Relaxed structures: Pnma GdScO3(001) on Pm-3m KMgF3(110)

1 cell of GdScO3(001) on 2 of KMgF3(110), with [100] along [1-10]; the film is strained by −0.1% and −2.7% in the plane and +1.2% along its normal. The learned potential PET-MAD placed the film on the substrate, for up to three pairs of terminations. DFT then relaxed up to 6 Å on each side of the interface, with the rest of the substrate held and the rest of the film rigid, and the same atoms of each slab alone.

The interface (42 F, 14 Gd, 14 K, 14 Mg, 42 O and 14 Sc atoms), relaxed in r2SCAN+rVV10:
140
Lattice="0 5.5861 0 -7.9 0 0 0 0 51.2" pbc="T T F"
F -5.925 4.186 6.563
F -1.975 4.186 6.563
K -7.899 5.454 7.564
K -3.949 5.454 7.564
F -3.95 2.564 7.747
F 0 2.564 7.747
Mg -5.924 2.843 7.857
Mg -1.974 2.843 7.857
F -5.926 1.271 9.039
F -1.976 1.271 9.039
F -5.927 4.09 9.304
F -1.977 4.09 9.304
F -3.95 0.011 10.585
F 0 0.011 10.585
K -3.95 2.759 10.613
K 0 2.759 10.613
Mg -5.924 5.579 10.572
Mg -1.974 5.579 10.572
F -5.925 1.397 11.989
F -1.975 1.397 11.989
F -5.925 4.19 11.989
F -1.975 4.19 11.989
K -3.95 0 13.386
K 0 0 13.386
Mg -5.925 2.793 13.386
F -3.95 2.793 13.386
Mg -1.975 2.793 13.386
F 0 2.793 13.386
F -5.925 1.397 14.782
F -1.975 1.397 14.782
F -5.925 4.19 14.782
F -1.975 4.19 14.782
Mg -5.925 0 16.179
F -3.95 0 16.179
Mg -1.975 0 16.179
F 0 0 16.179
K -3.95 2.793 16.179
K 0 2.793 16.179
F -5.925 1.397 17.575
F -1.975 1.397 17.575
F -5.925 4.19 17.575
F -1.975 4.19 17.575
K -3.95 0 18.972
K 0 0 18.972
Mg -5.925 2.793 18.972
F -3.95 2.793 18.972
Mg -1.975 2.793 18.972
F 0 2.793 18.972
F -5.942 1.407 20.393
F -1.957 1.407 20.393
F -5.944 4.202 20.364
F -1.956 4.202 20.364
F -3.949 0.01 21.699
F 0.001 0.016 21.825
K -3.949 2.788 21.754
K 0.001 2.814 21.758
Mg -5.91 5.581 21.788
Mg -1.988 5.581 21.788
F -5.812 1.381 23.24
F -2.086 1.381 23.241
F -5.816 4.14 23.152
F -2.083 4.14 23.152
F -7.899 2.806 24.352
K -7.899 0.178 24.476
K -3.949 5.547 24.476
Mg -5.965 2.787 24.659
Mg -1.933 2.788 24.66
F -3.949 2.872 25.007
F -6.316 4.359 25.813
F -1.581 4.36 25.814
O -6.189 1.793 26.391
O -1.708 1.793 26.392
O -3.948 0.202 26.973
Gd -7.899 2.993 27.32
Gd -3.95 2.442 27.449
Sc -5.905 0.03 27.452
Sc -1.991 0.031 27.453
O -7.898 5.264 27.996
O -5.418 3.855 28.496
O -2.483 3.857 28.495
O -5.47 1.044 29.145
O -2.423 1.046 29.15
O -0.001 2.486 29.461
Gd -3.945 5.223 30.044
Gd -7.898 0.291 30.245
Sc -5.922 2.77 30.174
Sc -1.979 2.776 30.177
O -3.953 3.036 30.84
O -1.46 4.47 31.237
O -6.457 4.445 31.253
O -6.458 1.641 31.834
O -1.443 1.691 31.858
O -3.943 0.27 32.224
Gd -0.004 3.071 32.821
Sc -5.931 5.546 32.918
Sc -1.981 5.547 32.919
Gd -3.961 2.434 33.015
O -0.022 5.24 33.612
O -2.523 3.817 33.98
O -5.407 3.865 34.005
O -2.522 1.023 34.615
O -5.407 1.071 34.59
O -0.021 2.448 34.983
Gd -3.959 5.227 35.58
Sc -5.932 2.753 35.676
Sc -1.983 2.752 35.676
Gd -0.003 0.278 35.773
O -3.944 3.062 36.37
O -1.444 4.484 36.737
O -6.458 4.434 36.762
O -6.458 1.641 37.351
O -1.443 1.691 37.374
O -3.943 0.27 37.74
Gd -0.004 3.071 38.337
Sc -5.931 5.546 38.435
Sc -1.981 5.547 38.435
Gd -3.961 2.434 38.531
O -0.022 5.24 39.128
O -2.523 3.817 39.497
O -5.407 3.865 39.521
O -2.553 1.031 40.102
O -5.353 1.057 40.082
O -0.012 2.428 40.449
Gd -3.963 5.2 41.059
Sc -5.959 2.709 41.167
Sc -1.969 2.707 41.164
Gd -0.023 0.276 41.311
O -3.966 3.065 41.846
O -6.424 4.448 42.174
O -1.538 4.463 42.159
O -6.488 1.544 42.777
O -1.44 1.554 42.784
O -3.966 0.305 43.653
Gd -3.961 2.564 43.938
Gd -0.009 2.976 43.886
Sc -5.998 5.346 43.91
Sc -1.931 5.347 43.912
O -0.015 5.284 44.477
O -5.771 3.474 44.691
O -2.151 3.476 44.693

The strained slab of Pnma GdScO3(001) alone (14 Gd, 42 O and 14 Sc atoms), relaxed in r2SCAN+rVV10:
70
Lattice="0 5.5861 0 -7.9 0 0 0 0 32" pbc="T T F"
O -6.088 2.01 6.924
O -1.81 2.011 6.925
O -3.949 0.182 7.188
Sc -5.87 0.155 7.729
Sc -2.028 0.157 7.733
Gd -3.948 2.53 7.741
Gd -7.899 2.955 7.708
O -7.899 5.251 8.026
O -5.418 3.962 8.867
O -2.485 3.965 8.866
O -5.479 1.06 9.467
O -2.422 1.067 9.469
O -0.001 2.482 9.831
Gd -3.947 5.24 10.354
Sc -5.907 2.795 10.499
Sc -1.993 2.801 10.504
Gd -7.894 0.29 10.559
O -3.953 3.047 11.172
O -6.474 4.455 11.581
O -1.437 4.48 11.566
O -6.457 1.645 12.158
O -1.443 1.695 12.182
O -3.943 0.274 12.547
Gd -0.004 3.075 13.145
Sc -5.931 5.549 13.242
Sc -1.98 5.55 13.243
Gd -3.961 2.438 13.339
O -0.022 5.244 13.936
O -2.523 3.821 14.304
O -5.407 3.868 14.329
O -2.522 1.027 14.939
O -5.407 1.075 14.914
O -0.021 2.452 15.307
Gd -3.959 5.231 15.904
Sc -5.932 2.757 16
Sc -1.983 2.755 16
Gd -0.003 0.282 16.097
O -3.944 3.065 16.694
O -6.457 4.438 17.086
O -1.444 4.487 17.061
O -6.457 1.645 17.675
O -1.443 1.695 17.698
O -3.943 0.274 18.064
Gd -0.004 3.075 18.661
Sc -5.931 5.549 18.759
Sc -1.98 5.55 18.759
Gd -3.961 2.438 18.855
O -0.022 5.244 19.452
O -2.523 3.821 19.821
O -5.407 3.868 19.845
O -2.553 1.035 20.426
O -5.353 1.061 20.406
O -0.012 2.432 20.773
Gd -3.963 5.204 21.383
Sc -5.959 2.713 21.491
Sc -1.969 2.71 21.488
Gd -0.023 0.28 21.635
O -3.966 3.069 22.17
O -6.423 4.452 22.498
O -1.538 4.466 22.483
O -6.487 1.548 23.101
O -1.44 1.558 23.108
O -3.966 0.309 23.977
Gd -0.009 2.979 24.21
Sc -5.998 5.35 24.234
Sc -1.931 5.351 24.236
Gd -3.961 2.568 24.262
O -0.015 5.288 24.802
O -5.771 3.477 25.015
O -2.151 3.48 25.017
